Relaxed structures: Mo(110) on LiNbO3(11−20) (lithium niobate structure)

The metal film is strained to fit the substrate, and the learned potential PET-MAD placed it. DFT then relaxed the substrate's upper half and the film's two nearest planes, with the rest of the film rigid.

The substrate's slab alone (8 Li, 8 Nb and 24 O atoms), relaxed in r2SCAN+rVV10:
40
Lattice="0.5151 5.4546 0 -7.495 0 0 0 0 28.8121" pbc="T T F"
O -4.633 1.416 5.5
O -1.121 5.095 5.59
O -6.816 3.083 5.725
Li -3.502 0.106 6.216
Li -7.357 0.466 6.167
Nb -5.017 2.871 6.416
O -3.074 3.46 6.51
Nb -1.088 3.549 6.497
O -5.31 4.953 7.259
O -0.881 1.581 7.388
O -5.418 2.232 8.112
O -0.587 4.25 8.132
O -3.365 0.577 8.302
Nb -5.379 0.254 8.887
Nb -1.577 0.672 8.903
Li -7.146 2.773 9.07
Li -3.597 2.664 9.195
O -7.087 0.601 9.646
O -1.732 2.273 9.889
O -4.318 4.294 9.973
O -4.597 1.544 10.582
O -1.511 5.005 10.61
O -6.805 3.34 10.93
Li -3.344 5.385 11.332
Li -7.366 0.068 11.475
Nb -1.306 3.415 11.615
Nb -5.093 2.978 11.665
O -3.094 3.303 12.236
O -0.839 1.536 12.403
O -5.135 4.967 12.439
O -0.623 4.333 13.119
O -5.55 2.236 13.296
Nb -1.327 0.849 14.045
Nb -5.256 0.152 14.134
O -3.316 0.743 14.062
Li -3.236 2.851 14.313
Li -7.089 3.252 14.367
O -7.07 0.356 14.816
O -1.364 2.403 14.939
O -4.37 4.147 15.049

The substrate's slab alone (8 Li, 8 Nb and 24 O atoms), relaxed in r2SCAN+rVV10:
40
Lattice="0.5151 5.4546 0 -7.495 0 0 0 0 28.8121" pbc="T T F"
O -4.633 1.416 5.5
O -1.121 5.095 5.59
O -6.816 3.083 5.725
Li -3.502 0.106 6.216
Li -7.357 0.466 6.167
Nb -5.017 2.871 6.416
O -3.074 3.46 6.51
Nb -1.088 3.549 6.497
O -5.31 4.953 7.259
O -0.881 1.581 7.388
O -5.418 2.232 8.112
O -0.587 4.25 8.132
O -3.365 0.577 8.302
Nb -5.379 0.254 8.887
Nb -1.577 0.672 8.903
Li -7.146 2.773 9.07
Li -3.597 2.664 9.195
O -7.087 0.601 9.646
O -1.732 2.273 9.889
O -4.318 4.294 9.973
O -4.599 1.546 10.588
O -1.512 5.003 10.606
O -6.803 3.346 10.934
Li -3.351 5.379 11.334
Li -7.367 0.057 11.469
Nb -1.31 3.413 11.612
Nb -5.095 2.976 11.676
O -3.099 3.301 12.232
O -0.84 1.534 12.389
O -5.131 4.967 12.44
O -0.641 4.336 13.12
O -5.564 2.238 13.311
O -3.312 0.769 14.044
Nb -1.334 0.846 14.03
Nb -5.262 0.163 14.135
Li -3.206 2.86 14.345
Li -7.094 3.284 14.378
O -7.083 0.298 14.804
O -1.324 2.392 14.941
O -4.327 4.176 15.057

The strained film alone (24 Mo atoms), relaxed in r2SCAN+rVV10:
24
Lattice="0.5151 5.4546 0 -7.495 0 0 0 0 28.8121" pbc="T T F"
Mo -4.661 0.162 16.988
Mo -2.076 1.071 16.988
Mo -6.987 1.98 16.988
Mo -4.403 2.889 16.988
Mo -1.819 3.798 16.988
Mo -6.73 4.707 16.988
Mo -0.916 0.157 19.132
Mo -5.827 1.066 19.132
Mo -3.243 1.975 19.132
Mo -0.659 2.884 19.132
Mo -5.569 3.793 19.132
Mo -2.985 4.702 19.132
Mo -4.664 0.154 21.391
Mo -2.08 1.064 21.391
Mo -6.991 1.973 21.391
Mo -4.407 2.882 21.391
Mo -1.823 3.791 21.391
Mo -6.733 4.7 21.391
Mo -0.917 0.154 23.614
Mo -5.828 1.064 23.614
Mo -3.244 1.973 23.614
Mo -0.659 2.882 23.614
Mo -5.57 3.791 23.614
Mo -2.986 4.7 23.614
